Relaxed surfaces of CePbSi2O8 (I-4m2)

Miller indices refer to the conventional cell with roughly a = 6.9 Å, c = 6.2 Å. A slab's termination, or an adsorbate's site, needn't be the most stable one. Unless it was free, the lattice is the bulk crystal's, which may come from another functional.

A (100) slab with H added as an adsorbate (3 Ce, 1 H, 24 O, 3 Pb and 6 Si atoms, net moment 1 μB), relaxed in r2SCAN with the first 12 atoms held:
37
Lattice="6.1748 0 0 0 6.9073 0 0 0 24.9801" pbc="T T F"
O 3.381 3.454 6.57
O 4.19 0.012 6.696
O 5.767 2.263 7.557
O 5.75 4.665 7.576
Si 4.618 3.457 7.656
Si 3.059 0.002 7.845
Ce 6.069 0 7.796
O 1.97 1.222 7.805
O 1.974 5.683 7.803
Pb 1.636 3.452 7.867
O 3.715 3.446 9.032
O 4.101 0.001 9.126
O 0.428 0.016 10.012
O 1.091 3.447 9.973
Si 1.538 0.008 11.218
Pb 4.613 0 11.225
O 2.606 1.242 11.248
Si 0.045 3.459 11.237
O 5.165 4.71 11.236
O 2.599 5.677 11.213
O 5.169 2.205 11.279
Ce 3.16 3.467 11.282
O 1.113 3.492 12.468
O 0.473 6.889 12.466
O 4.162 6.855 13.364
O 3.763 3.515 13.562
Ce 0.014 0.113 14.606
O 2.035 1.194 14.591
Si 3.118 6.889 14.647
Pb 1.716 3.433 14.739
O 1.982 5.717 14.77
O 5.777 2.282 14.898
Si 4.572 3.373 14.97
O 5.449 4.745 15.384
O 4.238 0.005 15.811
H 4.838 5.335 15.908
O 3.443 3.213 16.109

A (100) slab with H added as an adsorbate (3 Ce, 1 H, 24 O, 3 Pb and 6 Si atoms, net moment 1 μB), relaxed in r2SCAN with the first 12 atoms held:
37
Lattice="6.1748 0 0 0 6.9073 0 0 0 24.9801" pbc="T T F"
O 3.381 3.454 6.57
O 4.19 0.012 6.696
O 5.767 2.263 7.557
O 5.75 4.665 7.576
Si 4.618 3.457 7.656
Si 3.059 0.002 7.845
Ce 6.069 0 7.796
O 1.97 1.222 7.805
O 1.974 5.683 7.803
Pb 1.636 3.452 7.867
O 3.715 3.446 9.032
O 4.101 0.001 9.126
O 1.082 3.473 9.966
O 0.437 6.884 10.017
Si 1.531 0.003 11.236
Pb 4.613 0.005 11.232
O 2.619 1.223 11.238
O 5.152 2.196 11.206
Si 0.034 3.442 11.228
Ce 3.148 3.452 11.281
O 5.166 4.706 11.293
O 2.601 5.678 11.281
O 0.445 0.061 12.47
O 1.102 3.385 12.454
O 4.152 0.038 13.435
O 3.715 3.331 13.509
O 1.949 5.641 14.423
Si 3.041 6.807 14.612
Ce 6.16 6.857 14.632
Pb 1.679 3.414 14.714
O 2.024 1.124 14.892
Si 4.638 3.385 14.869
O 5.769 4.589 14.86
O 5.522 2.019 15.06
O 4.002 6.462 15.927
O 3.547 3.732 16.032
H 3.871 5.509 16.187

A (100) slab with H added as an adsorbate (3 Ce, 1 H, 24 O, 3 Pb and 6 Si atoms, net moment 1 μB), relaxed in r2SCAN with the first 12 atoms held:
37
Lattice="6.1748 0 0 0 6.9073 0 0 0 24.9801" pbc="T T F"
O 3.381 3.454 6.57
O 4.19 0.012 6.696
O 5.767 2.263 7.557
O 5.75 4.665 7.576
Si 4.618 3.457 7.656
Si 3.059 0.002 7.845
Ce 6.069 0 7.796
O 1.97 1.222 7.805
O 1.974 5.683 7.803
Pb 1.636 3.452 7.867
O 3.715 3.446 9.032
O 4.101 0.001 9.126
O 1.071 3.468 9.947
O 0.423 6.894 10.031
Si 1.527 0.004 11.247
O 2.604 1.235 11.219
O 5.148 2.205 11.233
Ce 3.146 3.45 11.238
Si 0.027 3.45 11.209
Pb 4.611 0.004 11.265
O 5.154 4.702 11.275
O 2.597 5.672 11.267
O 1.114 3.407 12.416
O 0.473 0.043 12.499
O 4.13 0.058 13.411
O 3.648 3.401 13.561
Pb 1.616 3.445 14.604
O 5.795 4.699 14.617
Ce 6.165 0.01 14.692
Si 3.149 6.89 14.738
Si 4.725 3.491 14.777
O 2.037 5.698 14.76
O 2.081 1.206 14.921
O 5.68 2.191 14.901
O 4.286 6.714 15.874
O 3.837 3.738 16.152
H 3.869 4.672 16.423

A (100) slab (3 Ce, 24 O, 3 Pb and 6 Si atoms), relaxed in r2SCAN with the first 12 atoms held:
36
Lattice="6.1748 0 0 0 6.9073 0 0 0 24.9801" pbc="T T F"
O 3.381 3.454 6.57
O 4.19 0.012 6.696
O 5.767 2.263 7.557
O 5.75 4.665 7.576
Si 4.618 3.457 7.656
Si 3.059 0.002 7.845
Ce 6.069 0 7.796
O 1.97 1.222 7.805
O 1.974 5.683 7.803
Pb 1.636 3.452 7.867
O 3.715 3.446 9.032
O 4.101 0.001 9.126
O 1.086 3.453 9.987
O 0.424 6.906 10.007
O 2.578 1.237 11.242
O 5.163 2.199 11.241
Si 0.03 3.452 11.24
Ce 3.163 3.451 11.241
O 5.162 4.705 11.24
O 2.579 5.668 11.24
Si 1.51 6.906 11.241
Pb 4.604 6.905 11.24
O 1.085 3.453 12.495
O 0.423 6.904 12.474
O 3.717 3.453 13.45
O 4.101 6.905 13.354
Pb 1.636 3.453 14.615
Si 3.059 6.905 14.636
O 1.973 1.222 14.679
O 1.971 5.683 14.675
Ce 6.069 6.905 14.684
Si 4.618 3.45 14.827
O 5.755 2.246 14.916
O 5.762 4.648 14.919
O 4.189 6.898 15.785
O 3.38 3.451 15.913
